Relaxed surfaces of USO6 (P21/c)

Miller indices refer to the conventional cell with roughly a = 6.8 Å, b = 5.6 Å, c = 12.8 Å, beta = 102.8°. A slab's termination, or an adsorbate's site, needn't be the most stable one. Unless it was free, the lattice is the bulk crystal's, which may come from another functional.

A (010) slab (48 O, 8 S and 8 U atoms), relaxed in r2SCAN+rVV10:
64
Lattice="6.7532 0 0 -2.8499 12.5266 0 0 0 29.8099" pbc="T T F"
O 0.462 4.52 7.686
O 4.761 4.653 9.298
U 0.243 4.264 9.407
O 2.498 4.104 9.771
O 0.064 8.711 9.849
O 0.441 6.318 9.957
S 3.674 4.836 10.314
O 3.759 9.076 10.339
O 4.934 1.662 10.489
O 3.37 6.241 10.468
S 0.208 7.625 10.755
O -0.049 3.736 11.112
O 4.081 4.234 11.595
O -0.989 7.336 11.585
O 1.358 7.729 11.674
U 3.63 8.25 11.874
U 5.081 2.165 12.18
O 0.492 1.31 12.292
O 2.773 1.993 12.501
O 2.575 10.279 12.586
O 4.8 0.032 12.991
O -1.467 9.739 13.149
S 1.639 1.398 13.231
O 3.519 7.431 13.43
O 0.49 5.028 13.506
S 2.286 11.264 13.628
O 2.004 0.049 13.666
O 5.38 2.835 13.835
O 1.283 2.227 14.391
O 1.15 10.821 14.447
O 3.458 11.459 14.51
U -1.155 10.534 14.739
U 0.27 4.27 15.07
O 4.883 5.195 15.3
O 2.575 4.557 15.363
O -0.142 8.49 15.419
O 3.955 9.098 15.975
O 0.58 6.313 16.144
S 3.711 5.001 16.182
O -0.935 11.291 16.304
O 4.944 1.168 16.38
S 0.214 7.661 16.579
O -0.042 3.476 16.661
O 3.375 6.296 16.819
O 4 4.016 17.224
O 1.348 8.256 17.309
O -0.933 7.573 17.517
U 3.656 8.428 17.63
U 5.055 1.987 17.935
O 2.782 1.466 18.136
O 0.436 1.072 18.225
O 2.656 10.497 18.215
O -1.474 9.999 18.698
S 1.633 1.362 19.055
O 3.509 7.926 19.321
O 1.945 12.504 19.342
O 5.184 2.813 19.471
S 2.249 11.099 19.496
O 1.866 0.055 19.853
O 1.489 2.448 19.961
O 1.073 10.367 20.039
U -1.182 10.527 20.403
O 3.336 10.916 20.511
O -0.963 10.784 22.123

A (001) slab (24 O, 4 S and 4 U atoms), relaxed in r2SCAN+rVV10:
32
Lattice="5.6038 0 0 0 6.7532 0 0 0 27.9923" pbc="T T F"
O 2.246 3.107 7.764
O 4.058 1.875 8.818
S 3.081 3.031 8.913
O 0.293 6.277 8.925
O 3.859 4.299 9.13
U 4.357 6.519 9.724
O 2.31 2.79 10.177
O 2.77 0.086 10.539
O 5.581 1.314 11.12
O 4.909 5.44 11.67
U 1.54 1.687 12.002
O 1.087 3.955 12.288
S 0.321 5.127 12.709
O 3.064 1.906 12.848
O 1.242 6.269 12.862
O 0.37 1.903 14.023
O 5.234 4.85 13.969
O 4.362 0.484 15.13
O 2.539 4.847 15.145
S 5.283 1.626 15.284
O 4.517 2.799 15.705
U 4.064 5.066 15.99
O 0.695 1.313 16.322
O 0.023 5.439 16.872
O 2.834 6.667 17.454
O 3.294 3.963 17.815
U 1.247 0.234 18.269
O 1.745 2.454 18.862
O 5.311 0.476 19.067
S 2.523 3.722 19.079
O 1.546 4.878 19.175
O 3.357 3.647 20.228

A (100) slab (48 O, 8 S and 8 U atoms), relaxed in r2SCAN+rVV10:
64
Lattice="5.6038 0 0 0 12.8467 0 0 0 28.154" pbc="T T F"
O 1.092 1.162 7.665
O 1.71 7.586 7.665
S 0.262 0.991 8.807
O 3.249 6.091 8.801
S 2.539 7.415 8.807
O 5.157 12.515 8.801
O 4.804 2.061 8.908
O 3.602 8.484 8.908
O 0.176 4.821 9.16
O 2.626 11.244 9.16
U 4.221 4.174 9.629
U 4.185 10.597 9.629
O 1.044 1.045 10.094
O 2.636 3.442 10.122
O 1.758 7.469 10.094
O 0.166 9.865 10.122
O 5.378 3.092 11.425
O 3.028 9.515 11.425
O 3.986 5.469 11.514
O 4.42 11.892 11.514
U 1.365 2.353 11.944
U 1.437 8.777 11.944
O 2.926 1.678 12.386
O 5.48 8.101 12.386
O 1.941 4.587 12.468
O 0.861 11.011 12.468
S 3.049 5.536 12.667
S 5.356 11.959 12.667
O 0.296 0.473 12.755
O 2.506 6.896 12.755
O 3.786 5.209 13.891
O 4.62 11.633 13.891
O 0.984 2.712 14.263
O 1.818 9.135 14.263
O 5.308 1.025 15.399
O 3.098 7.449 15.399
S 0.247 2.386 15.487
S 2.554 8.809 15.487
O 4.742 3.334 15.686
O 3.663 9.757 15.686
O 0.124 6.244 15.768
O 2.678 12.667 15.768
U 4.167 5.568 16.21
U 4.239 11.991 16.21
O 1.184 2.453 16.64
O 1.618 8.876 16.64
O 2.576 4.829 16.729
O 0.226 11.253 16.729
O 5.438 4.48 18.032
O 2.968 10.903 18.032
O 4.56 0.453 18.06
O 3.846 6.876 18.06
U 1.419 3.748 18.525
U 1.383 10.171 18.525
O 2.978 3.1 18.994
O 5.428 9.524 18.994
O 2.002 5.861 19.246
O 0.8 12.284 19.246
S 5.341 0.507 19.347
S 3.064 6.93 19.347
O 0.447 1.83 19.353
O 2.355 8.253 19.353
O 4.512 0.336 20.489
O 3.894 6.759 20.489

A (011) slab (72 O, 12 S and 12 U atoms), relaxed in r2SCAN+rVV10 with the first 44 atoms held:
96
Lattice="6.7532 0 0 -2.8499 13.7229 0 0 0 32.1318" pbc="T T F"
O -0.968 7.365 12.503
O 1.241 1.677 12.573
O 1.314 8.093 12.655
O 0.567 4.656 12.825
U 3.626 8.111 13.085
O -0.857 11.362 13.173
O 4.761 0.072 13.844
U 0.277 3.324 13.932
O 3.336 6.778 14.191
O 2.589 3.341 14.361
O 2.662 9.758 14.443
O 4.871 4.07 14.514
O -1.526 8.892 14.783
O -0.101 1.923 15.026
S 3.722 3.533 15.275
O -2.393 12.927 15.407
U 5.051 0.135 15.575
O 0.558 4.669 15.796
S 2.297 10.152 15.818
O 1.921 11.572 15.815
O -0.111 13.527 15.848
O 4.087 2.246 15.897
O -0.184 6.9 16.235
O 3.346 4.478 16.336
O 1.164 9.343 16.284
O -0.867 11.297 16.317
S -1.244 12.718 16.314
U -1.148 9.011 16.557
O 3.446 9.942 16.725
S 0.181 5.613 16.857
O 4.004 7.224 17.106
O 5.429 0.254 17.349
O -0.968 5.076 17.618
O -1.609 13.111 17.689
O 1.314 5.805 17.77
O 0.567 2.368 17.941
U 3.626 5.822 18.2
O -0.857 9.074 18.288
U 0.277 1.036 19.047
O 1.911 11.507 18.959
O 3.336 4.49 19.307
O 2.589 1.053 19.477
O 4.871 1.781 19.629
O 2.662 7.469 19.558
O 0.552 6.914 7.79
O 4.849 2.493 8.755
U 0.323 5.645 8.971
O 4.856 6.143 9.187
O 2.586 5.404 9.264
O 2.559 11.908 9.313
O -1.254 11.296 9.678
O -0.001 4.219 9.998
S 3.756 5.736 10.131
O 0.517 1.567 10.27
U 5.076 2.333 10.505
O 4.847 0.164 10.597
S 2.344 12.397 10.633
O 0.55 6.907 10.717
O 2.756 2.236 10.776
O 4.177 4.572 10.899
O 3.413 6.851 11.002
O -0.163 9.152 11.066
O -0.754 13.687 11.145
S 1.654 1.346 11.196
O 1.224 11.741 11.346
U -1.076 11.374 11.418
O 3.532 12.296 11.529
S 0.172 7.925 11.762
O 3.987 9.473 11.98
O 5.431 2.462 12.289
O 5.225 6.685 19.843
O 3.82 13.396 20.152
S 3.731 1.222 20.37
O 4.274 10.573 20.602
U 2.13 11.495 20.714
O -0.17 11.128 20.785
S 2.249 7.8 20.936
O 1.807 9.182 20.987
O 0.49 2.295 21.13
O 1.217 13.717 21.066
O -0.273 4.575 21.232
O 3.353 2.24 21.415
O 1.147 6.911 21.356
O -0.944 8.983 21.535
S -1.29 10.472 21.498
U -1.173 6.813 21.627
O 3.386 7.579 21.862
S 0.148 3.41 22.001
O 3.904 4.928 22.134
O 2.307 11.573 22.453
O -1.506 10.961 22.819
O 5.8 3.003 22.945
O 1.317 3.742 22.867
U 3.58 3.502 23.161
O -0.945 6.653 23.377
O 3.351 2.233 24.341
